Relaxed structures from a DFT study of these cases:
- perovskite CaTiO3 with 4 Hf for Ti in 8 formula units; one quasi-random cell, stress-free
- perovskite CaHfO3; stress-free

They can include metastable forms, forms that only their symmetry keeps from distorting, and reference structures, such as a clean host or a free molecule. Many lattices were held, and may come from another functional. Learned potentials proposed many of the starting structures, and made any amorphous part.

A crystal, started in the perovskite structure (8 Ca, 4 Hf, 24 O and 4 Ti atoms), relaxed in PBEsol with the lattice free:
40
Lattice="7.8158 0.0195 -0.1118 0.0196 7.7855 -0.0163 -0.1118 -0.0163 7.7907" pbc="T T T"
O 5.528 1.557 -0.061
Ca 7.619 0.08 0.019
Ca 3.733 0.08 0.167
O 7.805 5.46 1.331
O 1.668 0.078 1.453
O 7.759 2.338 1.468
O 5.329 3.845 1.561
Ti 5.959 1.993 1.808
Hf 5.861 5.859 1.824
Hf 1.939 5.85 1.869
Ti 2.018 1.913 1.991
O 6.336 0.089 2.108
O 3.822 1.593 2.199
O 2.165 3.831 2.28
O 3.898 6.26 2.276
Ca 0.159 3.789 3.644
Ca 4.08 3.838 3.61
O 6.123 2.386 3.716
O 1.572 1.63 3.815
O 6.26 5.362 3.773
O 1.542 6.199 3.874
Ca 3.575 0.011 3.991
Ca 7.695 0.043 4.016
O 5.553 0.021 5.15
O 3.783 5.483 5.346
O 3.766 2.354 5.422
O 1.452 3.927 5.566
Hf 5.781 1.965 5.725
Hf 5.811 5.848 5.72
Ti 1.876 5.735 5.75
Ti 1.922 1.865 5.874
O 2.321 0.063 5.997
O -0.008 1.601 6.121
O 0.015 6.26 6.163
O 6.043 3.905 6.319
Ca 3.898 3.852 7.469
Ca 0.217 3.813 7.611
O 2.172 2.271 7.702
O 2.264 5.506 7.655
O 5.359 6.34 7.66

A crystal, started in the perovskite structure (8 Ca, 4 Hf, 24 O and 4 Ti atoms), relaxed in r2SCAN+rVV10 with the lattice free:
40
Lattice="7.8215 0.0175 -0.1055 0.0176 7.7915 -0.0149 -0.1055 -0.0148 7.7965" pbc="T T T"
O 5.533 1.561 -0.057
Ca 7.631 0.078 0.025
Ca 3.736 0.074 0.161
O 7.811 5.472 1.345
O 1.672 0.077 1.47
O 7.764 2.331 1.476
O 5.343 3.847 1.569
Ti 5.958 1.992 1.815
Hf 5.864 5.862 1.832
Hf 1.942 5.855 1.874
Ti 2.019 1.917 1.985
O 6.331 0.087 2.115
O 3.828 1.599 2.202
O 2.168 3.835 2.272
O 3.901 6.253 2.284
Ca 4.077 3.844 3.622
O 6.131 2.381 3.726
Ca 0.162 3.798 3.652
O 1.577 1.64 3.819
O 6.266 5.376 3.783
O 1.541 6.191 3.879
Ca 3.59 0.015 3.992
Ca 7.703 0.043 4.015
O 5.565 0.019 5.171
O 3.775 2.345 5.431
O 3.79 5.492 5.355
O 1.468 3.93 5.576
Hf 5.791 1.965 5.735
Hf 5.818 5.852 5.731
Ti 1.882 5.748 5.759
Ti 1.924 1.871 5.873
O 2.318 0.061 5.998
O -0.003 1.607 6.125
O 0.018 6.253 6.174
O 6.049 3.907 6.318
Ca 3.905 3.857 7.484
Ca 0.216 3.822 7.619
O 2.178 2.265 7.712
O 2.273 5.523 7.666
O 5.367 6.331 7.672

A crystal, started in the perovskite structure (8 Ca, 4 Hf, 24 O and 4 Ti atoms), relaxed in LDA with the lattice free:
40
Lattice="7.7395 0.0188 -0.1209 0.0189 7.7037 -0.0151 -0.1208 -0.015 7.7141" pbc="T T T"
O 5.468 1.527 -0.066
Ca 7.529 0.082 0.019
Ca 3.683 0.084 0.164
O 7.726 5.388 1.298
O 1.647 0.08 1.429
O 7.692 2.315 1.441
O 5.26 3.801 1.532
Ti 5.884 1.97 1.785
Hf 1.917 5.79 1.849
Hf 5.8 5.796 1.8
Ti 1.989 1.9 1.949
O 6.288 0.088 2.087
O 3.794 1.573 2.177
O 2.148 3.791 2.268
O 3.858 6.205 2.265
Ca 0.165 3.748 3.598
Ca 4.045 3.799 3.564
O 6.069 2.371 3.672
O 6.201 5.283 3.73
O 1.55 1.609 3.783
O 1.509 6.139 3.837
Ca 3.521 0.022 3.947
Ca 7.611 0.049 3.976
O 5.488 0.02 5.068
O 3.737 5.41 5.284
O 3.72 2.336 5.358
O 1.425 3.875 5.513
Hf 5.717 1.944 5.662
Ti 1.851 5.692 5.695
Hf 5.746 5.787 5.657
Ti 1.889 1.857 5.796
O 2.295 0.051 5.934
O -0.014 1.572 6.073
O 0.008 6.204 6.112
O 5.979 3.863 6.274
Ca 3.85 3.814 7.373
Ca 0.217 3.77 7.531
O 2.15 2.249 7.634
O 2.243 5.445 7.579
O 5.288 6.292 7.577
